Relaxed surfaces of Nb9N8Ir2 (R3m)

Miller indices refer to the conventional cell with roughly a = 2.9 Å, c = 89.0 Å. A slab's termination, or an adsorbate's site, needn't be the most stable one. Unless it was free, the lattice is the bulk crystal's, which may come from another functional.

A (0001) slab (2 Ir, 8 N and 9 Nb atoms), relaxed in r2SCAN:
19
Lattice="2.9307 0 0 -1.4654 2.5381 0 0 0 42.2139" pbc="T T F"
Ir 0 0 7.436
Nb 1.465 0.846 9.543
N 0 1.692 11.031
Nb 1.465 0.846 12.439
N 0 1.692 13.891
Nb 1.465 0.846 15.327
N 0 1.692 16.771
Nb 1.465 0.846 18.211
N 0 1.692 19.653
Nb 1.465 0.846 21.095
N 0 1.692 22.536
Nb 1.465 0.846 23.979
N 0 1.692 25.418
Nb 1.465 0.846 26.863
N 0 1.692 28.299
Nb 1.465 0.846 29.75
N 0 1.692 31.158
Nb 1.465 0.846 32.647
Ir 0 0 34.754

A (0001) slab with F added as an adsorbate (1 F, 14 Ir, 56 N and 63 Nb atoms), relaxed in r2SCAN with the first 70 atoms held:
134
Lattice="-1.4654 7.6143 0 -7.3269 2.5381 0 0 0 42.2139" pbc="T T F"
Ir 0 0 6.186
Ir -4.396 2.538 6.186
Ir -1.465 2.538 6.186
Ir -5.861 5.076 6.186
Ir -2.931 5.076 6.186
Ir -7.327 7.614 6.186
Ir -4.396 7.614 6.186
Nb -1.465 0.846 8.293
Nb -5.861 3.384 8.293
Nb -2.931 3.384 8.293
Nb -7.327 5.922 8.293
Nb -4.396 5.922 8.293
Nb -1.465 5.922 8.293
Nb -5.861 8.46 8.293
N -2.931 1.692 9.781
N -7.327 4.23 9.781
N -4.396 4.23 9.781
N -1.465 4.23 9.781
N -5.861 6.768 9.781
N -2.931 6.768 9.781
N -7.327 9.306 9.781
Nb -1.465 0.846 11.189
Nb -5.861 3.384 11.189
Nb -2.931 3.384 11.189
Nb -7.327 5.922 11.189
Nb -4.396 5.922 11.189
Nb -1.465 5.922 11.189
Nb -5.861 8.46 11.189
N -2.931 1.692 12.641
N -7.327 4.23 12.641
N -4.396 4.23 12.641
N -1.465 4.23 12.641
N -5.861 6.768 12.641
N -2.931 6.768 12.641
N -7.327 9.306 12.641
Nb -1.465 0.846 14.077
Nb -5.861 3.384 14.077
Nb -2.931 3.384 14.077
Nb -7.327 5.922 14.077
Nb -4.396 5.922 14.077
Nb -1.465 5.922 14.077
Nb -5.861 8.46 14.077
N -2.931 1.692 15.521
N -7.327 4.23 15.521
N -4.396 4.23 15.521
N -1.465 4.23 15.521
N -5.861 6.768 15.521
N -2.931 6.768 15.521
N -7.327 9.306 15.521
Nb -1.465 0.846 16.961
Nb -5.861 3.384 16.961
Nb -2.931 3.384 16.961
Nb -7.327 5.922 16.961
Nb -4.396 5.922 16.961
Nb -1.465 5.922 16.961
Nb -5.861 8.46 16.961
N -2.931 1.692 18.403
N -7.327 4.23 18.403
N -4.396 4.23 18.403
N -1.465 4.23 18.403
N -5.861 6.768 18.403
N -2.931 6.768 18.403
N -7.327 9.306 18.403
Nb -1.465 0.846 19.845
Nb -5.861 3.384 19.845
Nb -2.931 3.384 19.845
Nb -7.327 5.922 19.845
Nb -4.396 5.922 19.845
Nb -1.465 5.922 19.845
Nb -5.861 8.46 19.845
N -2.931 1.692 21.287
N -7.327 4.23 21.287
N -4.396 4.23 21.287
N -1.465 4.23 21.287
N -5.861 6.768 21.287
N -2.931 6.768 21.287
N -7.327 9.306 21.287
Nb -1.465 0.846 22.73
Nb -5.862 3.384 22.73
Nb -2.931 3.384 22.73
Nb -7.327 5.922 22.73
Nb -4.396 5.922 22.73
Nb -1.465 5.922 22.73
Nb -5.861 8.46 22.73
N -2.931 1.692 24.171
N -7.327 4.23 24.17
N -4.396 4.23 24.17
N -1.465 4.23 24.17
N -5.861 6.768 24.17
N -2.931 6.768 24.17
N -7.327 9.306 24.17
Nb -1.466 0.846 25.616
Nb -5.862 3.384 25.615
Nb -2.931 3.384 25.616
Nb -7.327 5.923 25.615
Nb -4.396 5.922 25.615
Nb -1.465 5.922 25.615
Nb -5.861 8.461 25.616
N -2.931 1.692 27.055
N -7.329 4.23 27.052
N -4.395 4.228 27.052
N -1.466 4.23 27.053
N -5.86 6.77 27.052
N -2.93 6.769 27.053
N -7.326 9.306 27.053
Nb -1.467 0.848 28.509
Nb -5.864 3.385 28.499
Nb -2.932 3.381 28.509
Nb -7.325 5.924 28.499
Nb -4.395 5.92 28.499
Nb -1.465 5.922 28.502
Nb -5.858 8.461 28.509
N -2.931 1.692 29.908
N -7.338 4.235 29.917
N -4.395 4.218 29.917
N -1.472 4.226 29.915
N -5.851 6.776 29.917
N -2.931 6.776 29.915
N -7.32 9.303 29.915
Nb -1.478 0.84 31.435
Nb -5.852 3.37 31.38
Nb -2.919 3.377 31.435
Nb -7.343 5.921 31.38
Nb -4.389 5.937 31.38
Nb -1.465 5.922 31.392
Nb -5.861 8.474 31.435
Ir -2.868 5.004 33.489
Ir -5.861 5.076 33.48
Ir -1.559 7.596 33.489
Ir -7.296 7.705 33.489
Ir -4.702 2.701 33.554
Ir -1.172 2.721 33.554
Ir -4.384 7.268 33.554
F -2.931 1.692 34.537

A (0001) slab with F added as an adsorbate (1 F, 14 Ir, 56 N and 63 Nb atoms), relaxed in r2SCAN with the first 70 atoms held:
134
Lattice="-1.4654 7.6143 0 -7.3269 2.5381 0 0 0 42.2139" pbc="T T F"
Ir 0 0 6.186
Ir -4.396 2.538 6.186
Ir -1.465 2.538 6.186
Ir -5.861 5.076 6.186
Ir -2.931 5.076 6.186
Ir -7.327 7.614 6.186
Ir -4.396 7.614 6.186
Nb -1.465 0.846 8.293
Nb -5.861 3.384 8.293
Nb -2.931 3.384 8.293
Nb -7.327 5.922 8.293
Nb -4.396 5.922 8.293
Nb -1.465 5.922 8.293
Nb -5.861 8.46 8.293
N -2.931 1.692 9.781
N -7.327 4.23 9.781
N -4.396 4.23 9.781
N -1.465 4.23 9.781
N -5.861 6.768 9.781
N -2.931 6.768 9.781
N -7.327 9.306 9.781
Nb -1.465 0.846 11.189
Nb -5.861 3.384 11.189
Nb -2.931 3.384 11.189
Nb -7.327 5.922 11.189
Nb -4.396 5.922 11.189
Nb -1.465 5.922 11.189
Nb -5.861 8.46 11.189
N -2.931 1.692 12.641
N -7.327 4.23 12.641
N -4.396 4.23 12.641
N -1.465 4.23 12.641
N -5.861 6.768 12.641
N -2.931 6.768 12.641
N -7.327 9.306 12.641
Nb -1.465 0.846 14.077
Nb -5.861 3.384 14.077
Nb -2.931 3.384 14.077
Nb -7.327 5.922 14.077
Nb -4.396 5.922 14.077
Nb -1.465 5.922 14.077
Nb -5.861 8.46 14.077
N -2.931 1.692 15.521
N -7.327 4.23 15.521
N -4.396 4.23 15.521
N -1.465 4.23 15.521
N -5.861 6.768 15.521
N -2.931 6.768 15.521
N -7.327 9.306 15.521
Nb -1.465 0.846 16.961
Nb -5.861 3.384 16.961
Nb -2.931 3.384 16.961
Nb -7.327 5.922 16.961
Nb -4.396 5.922 16.961
Nb -1.465 5.922 16.961
Nb -5.861 8.46 16.961
N -2.931 1.692 18.403
N -7.327 4.23 18.403
N -4.396 4.23 18.403
N -1.465 4.23 18.403
N -5.861 6.768 18.403
N -2.931 6.768 18.403
N -7.327 9.306 18.403
Nb -1.465 0.846 19.845
Nb -5.861 3.384 19.845
Nb -2.931 3.384 19.845
Nb -7.327 5.922 19.845
Nb -4.396 5.922 19.845
Nb -1.465 5.922 19.845
Nb -5.861 8.46 19.845
N -2.931 1.692 21.286
N -7.327 4.23 21.286
N -4.396 4.23 21.286
N -1.465 4.23 21.286
N -5.862 6.768 21.286
N -2.931 6.768 21.286
N -7.327 9.306 21.286
Nb -1.465 0.846 22.729
Nb -5.861 3.384 22.729
Nb -2.931 3.384 22.729
Nb -7.327 5.922 22.729
Nb -4.396 5.922 22.729
Nb -1.465 5.922 22.729
Nb -5.861 8.46 22.729
N -2.93 1.692 24.168
N -7.327 4.23 24.168
N -4.396 4.23 24.168
N -1.465 4.23 24.168
N -5.862 6.768 24.168
N -2.931 6.768 24.168
N -7.327 9.306 24.168
Nb -1.465 0.846 25.613
Nb -5.862 3.384 25.613
Nb -2.93 3.384 25.613
Nb -7.327 5.922 25.613
Nb -4.396 5.922 25.611
Nb -1.465 5.922 25.613
Nb -5.861 8.461 25.613
N -2.929 1.692 27.049
N -7.327 4.231 27.049
N -4.397 4.229 27.049
N -1.466 4.229 27.049
N -5.862 6.77 27.049
N -2.929 6.768 27.049
N -7.327 9.306 27.049
Nb -1.463 0.848 28.504
Nb -5.865 3.385 28.5
Nb -2.93 3.382 28.504
Nb -7.329 5.923 28.504
Nb -4.396 5.922 28.492
Nb -1.465 5.918 28.5
Nb -5.858 8.463 28.5
N -2.917 1.697 29.919
N -7.338 4.239 29.918
N -4.404 4.224 29.899
N -1.468 4.216 29.919
N -5.862 6.778 29.899
N -2.922 6.764 29.899
N -7.327 9.306 29.913
Nb -1.458 0.802 31.412
Nb -5.872 3.382 31.394
Nb -2.973 3.398 31.413
Nb -4.397 5.922 31.37
Nb -1.459 5.914 31.393
Nb -7.294 5.952 31.412
Nb -5.858 8.47 31.394
Ir -1.461 2.537 33.428
Ir -4.478 2.583 33.488
Ir -5.799 5.128 33.483
Ir -3.005 5.103 33.484
Ir -4.381 7.535 33.484
Ir -1.462 7.519 33.488
Ir -7.245 7.664 33.488
F -1.458 2.532 35.405
